Relaxed surfaces of Ge2Sb2Te5 (P-3m1)

Miller indices refer to the conventional cell with roughly a = 4.2 Å, c = 17.3 Å. A slab's termination, or an adsorbate's site, needn't be the most stable one. Unless it was free, the lattice is the bulk crystal's, which may come from another functional.

A (0001) slab (Ge2Sb2Te5), relaxed in r2SCAN+rVV10:
9
Lattice="4.2456 0 0 -2.1228 3.6768 0 0 0 28.4887" pbc="T T F"
Te 2.123 1.226 7.146
Sb 0 0 8.837
Te 0 2.451 10.871
Ge 2.123 1.226 12.526
Te 0 0 14.244
Ge 0 2.451 15.963
Te 2.123 1.226 17.617
Sb 0 0 19.652
Te 0 2.451 21.343
